Relaxed structures from a DFT study of these cases:
- Mo(CO)6 adsorbed on a full inhibitor layer of trichloro(propyl)silane (bound by Si(nPr)Cl3 + H* → SiC3H7Cl2* + HCl; 2.7 per nm²) on amorphous Al2O3 with 7.2 OH per nm²
- the reaction Mo(CO)6 → Mo(CO)5* + CO at a full inhibitor layer of trichloro(propyl)silane (bound by Si(nPr)Cl3 + H* → SiC3H7Cl2* + HCl; 2.7 per nm²) on amorphous Al2O3 with 7.2 OH per nm²
- Mo(CO)6 adsorbed on a full inhibitor layer of trichloro(propyl)silane (bound by Si(nPr)Cl3 + H* → SiC3H7Cl2* + HCl; 2.7 per nm²), less one molecule per cell, on amorphous Al2O3 with 7.2 OH per nm²
- the reaction Mo(CO)6 → Mo(CO)5* + CO at a full inhibitor layer of trichloro(propyl)silane (bound by Si(nPr)Cl3 + H* → SiC3H7Cl2* + HCl; 2.7 per nm²), less one molecule per cell, on amorphous Al2O3 with 7.2 OH per nm²

They can include metastable forms and reference structures, such as a clean host or a free molecule. Learned potentials proposed many of the starting structures, and made any amorphous part.

A slab (Al36C12Cl4H26MoO67Si2), relaxed in r2SCAN+rVV10 with the first 52 atoms held:
148
Lattice="10.3634 0 0 -0.0736 10.699 0 0 0 30" pbc="T T F"
H 0.559 4.656 6
H 9.607 0.713 6.199
H 5.632 10.403 6.731
O 0.467 5.129 6.829
O 9.748 10.666 6.761
H 9.216 6.821 7.071
O 5.081 10.394 7.52
H 5.85 3.325 7.611
H 1.074 0.032 7.696
O 8.667 6.339 7.703
O 9.895 2.857 7.856
O 7.309 9.059 7.923
O 7.394 1.112 8.008
O 5.21 2.731 8.013
O 2.407 3.369 8.13
Al 9.449 4.684 8.081
Al 1.776 5.05 8.104
O 2.843 6.349 8.106
Al 8.641 10.293 8.097
O 1.708 0.529 8.281
Al 1.059 2.227 8.485
Al 5.694 1.061 8.626
O 7.882 4.029 8.639
O 9.609 8.793 8.656
Al 8.473 2.212 8.85
Al 5.698 9.097 8.78
Al 8.071 7.672 8.858
O 3.776 9.044 9.201
Al 3.864 3.176 9.336
O 0.419 4.942 9.326
O 9.387 0.712 9.424
Al 3.141 7.388 9.432
O 4.031 1.361 9.509
O 6.329 7.542 9.528
Al 2.936 10.63 9.5
O 5.972 10.427 9.972
Al 6.879 4.149 10.114
O 0.801 2.328 10.245
O 5.134 4.168 10.174
Al 10.305 8.272 10.16
O 1.593 7.613 10.329
O 9.011 7.104 10.36
O 7.605 2.534 10.503
O 2.728 4.054 10.619
Al 0.226 0.58 10.739
O 4.096 6.629 10.674
Al 0.954 4.024 10.781
O 1.936 10.629 10.955
O 7.274 5.504 11.122
Al 5.875 6.843 11.183
O 9.971 9.604 11.252
Al 4.009 4.947 11.604
Al 5.883 10.116 11.636
Al 8.89 5.924 11.704
O 10.07 4.555 11.959
Al 8.011 1.813 12.089
Al 1.999 7.282 12.084
O 9.732 1.309 12.212
O 6.374 8.45 12.182
O 4.384 10.542 12.494
O 6.874 0.552 12.576
O 2.478 5.654 12.568
O 5.236 5.968 12.616
O 0.298 7.456 12.693
Al 2.549 10.402 12.693
O 4.494 3.592 12.798
Al 10.099 9.152 12.902
O 2.76 8.535 13.074
O 7.608 3.109 13.176
O 2.3 1.447 13.302
O 8.635 5.945 13.508
O 0.897 10.239 13.531
Al 0.381 1.225 13.731
Al 3.511 2.549 13.8
Al 6.014 3.356 13.791
Al 9.71 4.365 13.838
Al 7.079 8.515 13.859
Al 5.363 0.239 14.021
O 8.827 8.644 13.969
Al 2.264 5.409 14.307
Al 5.149 6.153 14.323
O 0.199 2.888 14.384
O 5.071 1.913 14.497
O 0.563 5.533 14.55
Al 9.973 7.065 14.468
H 1.636 3.35 14.842
O 2.586 3.722 14.779
O 6.506 7.156 14.778
O 6.601 9.983 14.77
O 6.045 4.728 14.919
O 3.508 6.569 14.859
Al 2.865 8.344 14.938
O 3.834 10.027 14.902
O 9.438 0.826 14.967
Al 7.654 5.656 15.103
O 1.028 8.057 15.226
O 8.628 4.168 15.342
Al 9.182 2.513 15.731
Al 8.03 10.625 15.67
H 3.799 10.283 15.836
O 8.871 6.775 15.931
H 0.877 8.202 16.17
O 7.589 1.576 16.265
H 8.586 7.62 16.349
H 6.734 1.904 16.547
O 3.094 8.433 16.723
O 8.464 9.363 16.78
O 10.01 2.6 17.261
Cl 2.366 1.435 17.539
O 5.074 3.104 17.454
H 8.408 9.517 17.724
Cl 1.795 4.688 17.841
Cl 5.33 6.722 17.886
Si 3.986 8.308 18.017
H 1.043 9.382 18.012
Si 0.932 2.824 18.141
Cl 5.183 10.027 18.152
C 5.612 3.095 18.463
O 8.562 5.345 18.745
H 0.382 8.072 19.008
C 0.796 9.084 19.032
O 8.384 0.608 19.179
C 7.901 4.559 19.242
H 0.013 9.76 19.38
C 7.836 1.563 19.488
H 2.642 7.103 19.606
C 3.088 8.105 19.62
C 0.534 2.668 19.948
C 2.018 9.158 19.941
H 2.457 10.16 19.884
H 9.888 3.089 20.002
H 0.421 1.599 20.169
H 3.33 2.652 20.232
Mo 6.735 3.142 20.178
H 3.853 8.084 20.403
H 1.592 4.38 20.73
C 5.502 4.617 20.923
C 1.423 3.332 20.995
H 1.704 9.02 20.98
C 5.693 1.64 21.121
C 2.749 2.614 21.157
O 4.807 5.424 21.332
H 2.595 1.56 21.401
O 5.215 0.746 21.646
C 7.951 3.294 21.822
H 3.348 3.056 21.954
H 0.895 3.337 21.954
O 8.645 3.394 22.724

A slab (Al36C12Cl4H26MoO67Si2), relaxed in r2SCAN+rVV10 with the first 52 atoms held:
148
Lattice="10.3634 0 0 -0.0736 10.699 0 0 0 30" pbc="T T F"
H 0.559 4.656 6
H 9.607 0.713 6.199
H 5.632 10.403 6.731
O 0.467 5.129 6.829
O 9.748 10.666 6.761
H 9.216 6.821 7.071
O 5.081 10.394 7.52
H 5.85 3.325 7.611
H 1.074 0.032 7.696
O 8.667 6.339 7.703
O 9.895 2.857 7.856
O 7.309 9.059 7.923
O 7.394 1.112 8.008
O 5.21 2.731 8.013
O 2.407 3.369 8.13
Al 9.449 4.684 8.081
Al 1.776 5.05 8.104
O 2.843 6.349 8.106
Al 8.641 10.293 8.097
O 1.708 0.529 8.281
Al 1.059 2.227 8.485
Al 5.694 1.061 8.626
O 7.882 4.029 8.639
O 9.609 8.793 8.656
Al 8.473 2.212 8.85
Al 5.698 9.097 8.78
Al 8.071 7.672 8.858
O 3.776 9.044 9.201
Al 3.864 3.176 9.336
O 0.419 4.942 9.326
O 9.387 0.712 9.424
Al 3.141 7.388 9.432
O 4.031 1.361 9.509
O 6.329 7.542 9.528
Al 2.936 10.63 9.5
O 5.972 10.427 9.972
Al 6.879 4.149 10.114
O 0.801 2.328 10.245
O 5.134 4.168 10.174
Al 10.305 8.272 10.16
O 1.593 7.613 10.329
O 9.011 7.104 10.36
O 7.605 2.534 10.503
O 2.728 4.054 10.619
Al 0.226 0.58 10.739
O 4.096 6.629 10.674
Al 0.954 4.024 10.781
O 1.936 10.629 10.955
O 7.274 5.504 11.122
Al 5.875 6.843 11.183
O 9.971 9.604 11.252
Al 4.009 4.947 11.604
Al 5.884 10.115 11.637
Al 8.89 5.926 11.707
O 10.068 4.551 11.959
Al 8.008 1.814 12.09
Al 1.993 7.281 12.079
O 9.729 1.31 12.209
O 6.376 8.45 12.189
O 4.383 10.54 12.488
O 6.87 0.554 12.577
O 2.477 5.658 12.563
O 5.236 5.972 12.619
O 0.289 7.45 12.685
Al 2.548 10.403 12.691
O 4.5 3.593 12.793
Al 10.095 9.148 12.903
O 2.75 8.536 13.066
O 7.608 3.11 13.181
O 2.294 1.446 13.29
O 8.629 5.937 13.514
O 0.892 10.237 13.536
Al 0.373 1.22 13.727
Al 3.506 2.549 13.786
Al 6.013 3.348 13.8
Al 9.708 4.353 13.836
Al 7.076 8.516 13.869
Al 5.361 0.244 14.017
O 8.826 8.631 13.973
Al 2.26 5.417 14.301
Al 5.15 6.154 14.325
O 0.207 2.879 14.389
O 5.059 1.913 14.492
O 0.559 5.529 14.541
Al 9.963 7.055 14.462
H 1.631 3.352 14.812
O 2.582 3.731 14.751
O 6.508 7.153 14.791
O 6.595 9.989 14.776
O 9.406 0.824 14.95
O 6.041 4.725 14.926
O 3.506 6.578 14.858
Al 2.854 8.348 14.924
O 3.824 10.029 14.885
Al 7.654 5.638 15.112
O 1.017 8.049 15.216
O 8.644 4.157 15.346
Al 9.199 2.504 15.749
Al 8.013 10.635 15.692
H 3.766 10.303 15.812
O 8.869 6.764 15.948
H 0.871 8.202 16.159
O 7.611 1.586 16.311
H 8.577 7.622 16.331
O 3.058 8.463 16.71
O 8.445 9.378 16.812
H 6.92 1.894 16.898
Cl 2.607 1.647 17.233
O 10.09 2.526 17.251
H 8.061 9.376 17.691
Cl 1.67 4.799 17.751
Cl 5.25 6.749 17.914
H 1.07 9.594 17.908
Si 1.069 2.827 18.015
Si 3.94 8.361 18.011
O 7.544 4.284 18.141
Cl 5.171 10.055 18.125
H 0.364 8.246 18.811
C 0.774 9.257 18.902
C 7.745 4.766 19.157
H -0.035 9.911 19.232
H 2.549 7.22 19.598
C 3.011 8.214 19.601
C 0.996 2.507 19.835
O 7.775 8.538 19.765
C 1.948 9.288 19.876
H 2.412 10.281 19.859
H 0.705 1.458 19.972
H 3.088 2.19 20.245
H 0.159 3.103 20.22
C 7.815 7.485 20.207
H 2.572 3.852 20.433
H 3.755 8.198 20.406
C 2.272 2.817 20.619
C 9.989 5.773 20.926
O 0.76 5.901 20.929
H 1.575 9.143 20.896
Mo 7.944 5.608 21.024
C 5.897 5.508 21.205
O 4.764 5.454 21.329
C 8.133 3.724 21.825
C 2.097 2.597 22.116
H 1.828 1.561 22.333
O 8.249 2.676 22.262
H 1.302 3.234 22.511
H 3.013 2.831 22.663
C 8.011 6.421 22.905
O 8.034 6.877 23.952

A slab (Al36C12Cl4H26MoO67Si2), relaxed in r2SCAN+rVV10 with the first 52 atoms held:
148
Lattice="10.3634 0 0 -0.0736 10.699 0 0 0 30" pbc="T T F"
H 0.559 4.656 6
H 9.607 0.713 6.199
H 5.632 10.403 6.731
O 0.467 5.129 6.829
O 9.748 10.666 6.761
H 9.216 6.821 7.071
O 5.081 10.394 7.52
H 5.85 3.325 7.611
H 1.074 0.032 7.696
O 8.667 6.339 7.703
O 9.895 2.857 7.856
O 7.309 9.059 7.923
O 7.394 1.112 8.008
O 5.21 2.731 8.013
O 2.407 3.369 8.13
Al 9.449 4.684 8.081
Al 1.776 5.05 8.104
O 2.843 6.349 8.106
Al 8.641 10.293 8.097
O 1.708 0.529 8.281
Al 1.059 2.227 8.485
Al 5.694 1.061 8.626
O 7.882 4.029 8.639
O 9.609 8.793 8.656
Al 8.473 2.212 8.85
Al 5.698 9.097 8.78
Al 8.071 7.672 8.858
O 3.776 9.044 9.201
Al 3.864 3.176 9.336
O 0.419 4.942 9.326
O 9.387 0.712 9.424
Al 3.141 7.388 9.432
O 4.031 1.361 9.509
O 6.329 7.542 9.528
Al 2.936 10.63 9.5
O 5.972 10.427 9.972
Al 6.879 4.149 10.114
O 0.801 2.328 10.245
O 5.134 4.168 10.174
Al 10.305 8.272 10.16
O 1.593 7.613 10.329
O 9.011 7.104 10.36
O 7.605 2.534 10.503
O 2.728 4.054 10.619
Al 0.226 0.58 10.739
O 4.096 6.629 10.674
Al 0.954 4.024 10.781
O 1.936 10.629 10.955
O 7.274 5.504 11.122
Al 5.875 6.843 11.183
O 9.971 9.604 11.252
Al 4.009 4.947 11.604
Al 5.882 10.116 11.636
Al 8.891 5.924 11.705
O 10.07 4.554 11.96
Al 8.012 1.813 12.089
Al 1.998 7.285 12.083
O 9.733 1.308 12.215
O 6.374 8.449 12.183
O 4.383 10.543 12.491
O 6.873 0.553 12.576
O 2.477 5.658 12.564
O 5.236 5.968 12.617
O 0.297 7.457 12.693
Al 2.547 10.403 12.692
O 4.498 3.589 12.793
Al 10.098 9.153 12.903
O 2.758 8.537 13.073
O 7.612 3.108 13.18
O 2.298 1.447 13.295
O 8.633 5.944 13.51
O 0.895 10.239 13.536
Al 0.38 1.224 13.739
Al 3.512 2.546 13.794
Al 6.014 3.354 13.789
Al 9.707 4.363 13.841
Al 7.079 8.512 13.859
Al 5.366 0.239 14.016
O 8.826 8.641 13.97
Al 2.26 5.415 14.301
Al 5.148 6.152 14.322
O 0.195 2.887 14.396
O 5.071 1.912 14.494
O 0.56 5.533 14.549
Al 9.971 7.065 14.469
H 1.641 3.353 14.831
O 2.587 3.729 14.757
O 6.504 7.154 14.781
O 6.601 9.98 14.769
O 6.043 4.727 14.919
O 3.508 6.57 14.857
Al 2.868 8.344 14.937
O 3.844 10.018 14.899
O 9.428 0.826 14.969
Al 7.652 5.656 15.105
O 1.031 8.054 15.228
O 8.624 4.169 15.347
Al 9.164 2.511 15.734
Al 8.023 10.624 15.673
H 3.819 10.272 15.833
O 8.869 6.774 15.936
H 0.881 8.199 16.172
O 7.574 1.573 16.265
H 8.582 7.619 16.352
H 6.717 1.898 16.547
O 3.103 8.43 16.722
O 8.455 9.366 16.787
Cl 2.348 1.417 17.121
O 9.969 2.584 17.286
O 5.094 3.11 17.488
H 8.433 9.53 17.73
Cl 1.794 4.644 17.765
Cl 5.348 6.751 17.918
Si 0.996 2.744 18.007
Si 3.994 8.329 18.019
H 1.062 9.445 17.97
Cl 5.175 10.062 18.142
C 5.636 3.1 18.494
O 8.663 5.278 18.874
H 0.42 8.093 18.922
C 0.805 9.116 18.978
O 8.437 0.615 19.232
C 7.968 4.507 19.346
H -0.005 9.758 19.328
C 7.86 1.55 19.545
H 2.642 7.144 19.618
C 3.087 8.147 19.62
C 0.958 2.396 19.823
H 0.673 1.345 19.949
C 2.008 9.199 19.912
H 2.447 10.203 19.861
H 3.072 2.122 20.118
H 0.137 2.99 20.244
Mo 6.728 3.111 20.228
H 3.844 8.142 20.41
H 2.51 3.746 20.458
C 2.255 2.689 20.578
H 1.672 9.066 20.945
C 5.491 4.584 20.969
C 5.578 1.648 21.092
O 4.788 5.38 21.386
O 4.995 0.789 21.567
C 7.904 3.204 21.907
C 2.153 2.347 22.058
H 1.99 1.276 22.202
H 1.317 2.878 22.519
H 3.061 2.62 22.599
O 8.582 3.264 22.825

A slab (Al36C6Cl4H26O61Si2), relaxed in r2SCAN+rVV10 with the first 52 atoms held:
135
Lattice="10.3634 0 0 -0.0736 10.699 0 0 0 30" pbc="T T F"
H 0.559 4.656 6
H 9.607 0.713 6.199
H 5.632 10.403 6.731
O 0.467 5.129 6.829
O 9.748 10.666 6.761
H 9.216 6.821 7.071
O 5.081 10.394 7.52
H 5.85 3.325 7.611
H 1.074 0.032 7.696
O 8.667 6.339 7.703
O 9.895 2.857 7.856
O 7.309 9.059 7.923
O 7.394 1.112 8.008
O 5.21 2.731 8.013
O 2.407 3.369 8.13
Al 9.449 4.684 8.081
Al 1.776 5.05 8.104
O 2.843 6.349 8.106
Al 8.641 10.293 8.097
O 1.708 0.529 8.281
Al 1.059 2.227 8.485
Al 5.694 1.061 8.626
O 7.882 4.029 8.639
O 9.609 8.793 8.656
Al 8.473 2.212 8.85
Al 5.698 9.097 8.78
Al 8.071 7.672 8.858
O 3.776 9.044 9.201
Al 3.864 3.176 9.336
O 0.419 4.942 9.326
O 9.387 0.712 9.424
Al 3.141 7.388 9.432
O 4.031 1.361 9.509
O 6.329 7.542 9.528
Al 2.936 10.63 9.5
O 5.972 10.427 9.972
Al 6.879 4.149 10.114
O 0.801 2.328 10.245
O 5.134 4.168 10.174
Al 10.305 8.272 10.16
O 1.593 7.613 10.329
O 9.011 7.104 10.36
O 7.605 2.534 10.503
O 2.728 4.054 10.619
Al 0.226 0.58 10.739
O 4.096 6.629 10.674
Al 0.954 4.024 10.781
O 1.936 10.629 10.955
O 7.274 5.504 11.122
Al 5.875 6.843 11.183
O 9.971 9.604 11.252
Al 4.009 4.947 11.604
Al 5.883 10.116 11.636
Al 8.89 5.923 11.706
O 10.067 4.55 11.96
Al 8.01 1.815 12.091
Al 1.996 7.283 12.078
O 9.729 1.305 12.215
O 6.375 8.451 12.188
O 4.381 10.544 12.486
O 6.868 0.558 12.576
O 2.474 5.658 12.559
O 5.237 5.971 12.618
O 0.293 7.452 12.689
Al 2.547 10.404 12.692
O 4.501 3.593 12.793
Al 10.095 9.15 12.902
O 2.755 8.536 13.064
O 7.614 3.111 13.184
O 2.29 1.448 13.288
O 8.63 5.936 13.512
O 0.893 10.234 13.54
Al 0.372 1.216 13.739
Al 3.505 2.548 13.784
Al 6.014 3.348 13.801
Al 9.7 4.351 13.84
Al 7.077 8.518 13.867
Al 5.359 0.246 14.013
O 8.827 8.632 13.97
Al 2.258 5.417 14.296
Al 5.151 6.152 14.324
O 0.191 2.876 14.397
O 5.058 1.914 14.491
O 0.557 5.524 14.544
Al 9.97 7.056 14.46
O 2.582 3.733 14.748
H 1.639 3.353 14.827
O 6.507 7.155 14.789
O 6.59 9.99 14.771
O 6.043 4.726 14.925
O 3.508 6.571 14.851
Al 2.865 8.344 14.922
O 3.828 10.025 14.883
O 9.413 0.814 14.973
Al 7.655 5.648 15.111
O 1.031 8.042 15.221
O 8.635 4.165 15.359
Al 8.001 10.638 15.696
Al 9.19 2.507 15.754
H 3.776 10.29 15.813
O 8.875 6.773 15.939
H 0.902 8.15 16.174
O 7.588 1.596 16.287
H 8.587 7.627 16.331
O 3.099 8.439 16.703
O 8.38 9.388 16.845
H 6.889 1.891 16.873
Cl 2.486 1.486 17.058
O 10.051 2.544 17.273
H 7.768 9.28 17.578
Cl 1.803 4.655 17.806
H 1.046 9.507 17.844
Cl 5.29 6.721 17.933
Si 1.074 2.72 17.998
Si 3.952 8.305 18.02
Cl 5.17 10.012 18.199
H 0.351 8.132 18.723
C 0.74 9.15 18.828
H 10.272 9.781 19.146
H 2.517 7.135 19.551
C 2.974 8.132 19.58
C 1.078 2.286 19.793
C 1.895 9.198 19.823
H 2.352 10.193 19.808
H 0.673 1.27 19.873
H 3.162 1.751 19.967
H 0.35 2.944 20.284
H 2.812 3.4 20.43
H 3.691 8.115 20.407
C 2.435 2.376 20.496
H 1.503 9.059 20.835
H 2.014 0.912 22.038
C 2.358 1.946 21.955
H 3.331 2.015 22.443
H 1.657 2.572 22.512

A slab (Al36C6Cl4H26O61Si2), relaxed in r2SCAN+rVV10 with the first 52 atoms held:
135
Lattice="10.3634 0 0 -0.0736 10.699 0 0 0 30" pbc="T T F"
H 0.559 4.656 6
H 9.607 0.713 6.199
H 5.632 10.403 6.731
O 0.467 5.129 6.829
O 9.748 10.666 6.761
H 9.216 6.821 7.071
O 5.081 10.394 7.52
H 5.85 3.325 7.611
H 1.074 0.032 7.696
O 8.667 6.339 7.703
O 9.895 2.857 7.856
O 7.309 9.059 7.923
O 7.394 1.112 8.008
O 5.21 2.731 8.013
O 2.407 3.369 8.13
Al 9.449 4.684 8.081
Al 1.776 5.05 8.104
O 2.843 6.349 8.106
Al 8.641 10.293 8.097
O 1.708 0.529 8.281
Al 1.059 2.227 8.485
Al 5.694 1.061 8.626
O 7.882 4.029 8.639
O 9.609 8.793 8.656
Al 8.473 2.212 8.85
Al 5.698 9.097 8.78
Al 8.071 7.672 8.858
O 3.776 9.044 9.201
Al 3.864 3.176 9.336
O 0.419 4.942 9.326
O 9.387 0.712 9.424
Al 3.141 7.388 9.432
O 4.031 1.361 9.509
O 6.329 7.542 9.528
Al 2.936 10.63 9.5
O 5.972 10.427 9.972
Al 6.879 4.149 10.114
O 0.801 2.328 10.245
O 5.134 4.168 10.174
Al 10.305 8.272 10.16
O 1.593 7.613 10.329
O 9.011 7.104 10.36
O 7.605 2.534 10.503
O 2.728 4.054 10.619
Al 0.226 0.58 10.739
O 4.096 6.629 10.674
Al 0.954 4.024 10.781
O 1.936 10.629 10.955
O 7.274 5.504 11.122
Al 5.875 6.843 11.183
O 9.971 9.604 11.252
Al 4.009 4.947 11.604
Al 5.884 10.116 11.636
Al 8.891 5.923 11.707
O 10.067 4.549 11.959
Al 8.009 1.815 12.091
Al 1.994 7.282 12.078
O 9.729 1.307 12.213
O 6.375 8.451 12.189
O 4.382 10.543 12.486
O 6.869 0.558 12.577
O 2.475 5.657 12.561
O 5.236 5.972 12.619
O 0.291 7.449 12.687
Al 2.547 10.403 12.693
O 4.502 3.592 12.793
Al 10.095 9.148 12.902
O 2.752 8.535 13.065
O 7.615 3.112 13.185
O 2.292 1.447 13.289
O 8.627 5.934 13.514
O 0.892 10.235 13.538
Al 0.371 1.217 13.734
Al 3.507 2.548 13.783
Al 6.015 3.349 13.8
Al 9.697 4.349 13.84
Al 7.076 8.516 13.869
Al 5.357 0.245 14.014
O 8.825 8.63 13.97
Al 2.256 5.416 14.298
Al 5.149 6.152 14.325
O 0.193 2.875 14.395
O 5.06 1.914 14.491
O 0.555 5.524 14.542
Al 9.967 7.054 14.461
O 2.582 3.731 14.747
H 1.637 3.352 14.822
O 6.504 7.155 14.792
O 6.59 9.99 14.773
O 6.043 4.725 14.925
O 3.505 6.572 14.853
Al 2.86 8.344 14.923
O 3.821 10.031 14.88
O 9.411 0.814 14.965
Al 7.654 5.645 15.112
O 1.023 8.045 15.22
O 8.635 4.16 15.362
Al 8.005 10.636 15.693
Al 9.197 2.504 15.756
H 3.761 10.302 15.809
O 8.872 6.77 15.94
H 0.879 8.191 16.165
O 7.599 1.59 16.299
H 8.583 7.625 16.331
O 3.091 8.452 16.702
O 8.399 9.383 16.835
H 6.904 1.882 16.889
Cl 2.554 1.567 17.137
O 10.074 2.535 17.265
H 7.826 9.297 17.601
Cl 1.745 4.73 17.775
H 1.072 9.575 17.821
Si 1.079 2.777 18.006
Cl 5.245 6.707 17.954
Si 3.943 8.319 18.02
Cl 5.193 10.005 18.179
H 0.321 8.271 18.758
C 0.756 9.273 18.821
H -0.042 9.955 19.117
H 2.465 7.218 19.563
C 2.959 8.198 19.58
C 1.06 2.399 19.815
C 1.92 9.307 19.807
H 2.411 10.286 19.763
H 0.707 1.367 19.923
H 3.16 1.971 20.07
H 0.286 3.035 20.263
H 2.721 3.623 20.443
H 3.674 8.165 20.409
C 2.39 2.585 20.548
H 1.53 9.206 20.825
C 2.291 2.221 22.024
H 2.006 1.173 22.149
H 3.242 2.374 22.538
H 1.536 2.83 22.526

A slab (Al36C6Cl4H26O61Si2), relaxed in r2SCAN+rVV10 with the first 52 atoms held:
135
Lattice="10.3634 0 0 -0.0736 10.699 0 0 0 30" pbc="T T F"
H 0.559 4.656 6
H 9.607 0.713 6.199
H 5.632 10.403 6.731
O 0.467 5.129 6.829
O 9.748 10.666 6.761
H 9.216 6.821 7.071
O 5.081 10.394 7.52
H 5.85 3.325 7.611
H 1.074 0.032 7.696
O 8.667 6.339 7.703
O 9.895 2.857 7.856
O 7.309 9.059 7.923
O 7.394 1.112 8.008
O 5.21 2.731 8.013
O 2.407 3.369 8.13
Al 9.449 4.684 8.081
Al 1.776 5.05 8.104
O 2.843 6.349 8.106
Al 8.641 10.293 8.097
O 1.708 0.529 8.281
Al 1.059 2.227 8.485
Al 5.694 1.061 8.626
O 7.882 4.029 8.639
O 9.609 8.793 8.656
Al 8.473 2.212 8.85
Al 5.698 9.097 8.78
Al 8.071 7.672 8.858
O 3.776 9.044 9.201
Al 3.864 3.176 9.336
O 0.419 4.942 9.326
O 9.387 0.712 9.424
Al 3.141 7.388 9.432
O 4.031 1.361 9.509
O 6.329 7.542 9.528
Al 2.936 10.63 9.5
O 5.972 10.427 9.972
Al 6.879 4.149 10.114
O 0.801 2.328 10.245
O 5.134 4.168 10.174
Al 10.305 8.272 10.16
O 1.593 7.613 10.329
O 9.011 7.104 10.36
O 7.605 2.534 10.503
O 2.728 4.054 10.619
Al 0.226 0.58 10.739
O 4.096 6.629 10.674
Al 0.954 4.024 10.781
O 1.936 10.629 10.955
O 7.274 5.504 11.122
Al 5.875 6.843 11.183
O 9.971 9.604 11.252
Al 4.009 4.947 11.604
Al 5.881 10.115 11.635
Al 8.891 5.924 11.706
O 10.07 4.552 11.962
Al 8.009 1.815 12.092
Al 1.996 7.283 12.079
O 9.73 1.309 12.214
O 6.375 8.451 12.187
O 4.381 10.546 12.486
O 6.866 0.556 12.577
O 2.475 5.657 12.562
O 5.237 5.972 12.618
O 0.294 7.45 12.687
Al 2.547 10.407 12.688
O 4.494 3.597 12.801
Al 10.1 9.15 12.903
O 2.753 8.538 13.063
O 7.606 3.11 13.183
O 2.292 1.451 13.285
O 8.632 5.938 13.512
O 0.895 10.24 13.535
Al 0.376 1.222 13.738
Al 3.504 2.548 13.794
Al 6.011 3.349 13.803
Al 9.707 4.357 13.843
Al 7.08 8.517 13.866
Al 5.368 0.245 14.011
O 8.829 8.631 13.967
Al 2.262 5.414 14.298
Al 5.149 6.155 14.324
O 0.194 2.881 14.397
O 5.058 1.912 14.494
Al 9.969 7.059 14.461
O 0.562 5.53 14.553
H 1.642 3.354 14.848
O 2.586 3.732 14.769
O 6.506 7.157 14.79
O 6.601 9.989 14.772
O 6.04 4.728 14.926
O 3.505 6.574 14.855
Al 2.86 8.347 14.924
O 3.855 10.004 14.886
O 9.411 0.822 14.963
Al 7.653 5.649 15.108
O 1.021 8.059 15.211
O 8.632 4.167 15.353
Al 9.184 2.511 15.749
Al 8.012 10.638 15.691
H 3.826 10.259 15.82
O 8.872 6.773 15.937
H 0.87 8.248 16.146
O 7.584 1.592 16.28
H 8.588 7.627 16.331
O 3.066 8.45 16.712
O 8.433 9.397 16.838
Cl 2.297 1.232 16.928
H 6.889 1.882 16.872
O 10.022 2.558 17.279
H 7.856 9.305 17.601
Cl 5.209 6.676 17.949
Si 1.046 2.517 18.02
Cl 1.985 4.362 18
Si 3.957 8.327 18.006
Cl 5.264 9.974 18.096
H 3.756 2.019 19.402
H 2.313 7.429 19.508
H 2.328 9.182 19.536
C 2.979 8.299 19.571
H 0.763 0.839 19.725
C 0.921 1.924 19.773
H 10.342 2.347 20.138
H 3.313 0.552 20.263
C 3.395 1.638 20.359
C 2.06 2.26 20.742
H 2.169 3.346 20.804
H 4.384 7.362 20.907
C 3.773 8.269 20.877
H 4.473 9.11 20.9
H 4.158 1.849 21.111
H 1.777 1.921 21.743
H 2.162 7.491 22.102
C 2.868 8.325 22.1
H 2.286 9.25 22.111
H 3.443 8.28 23.026
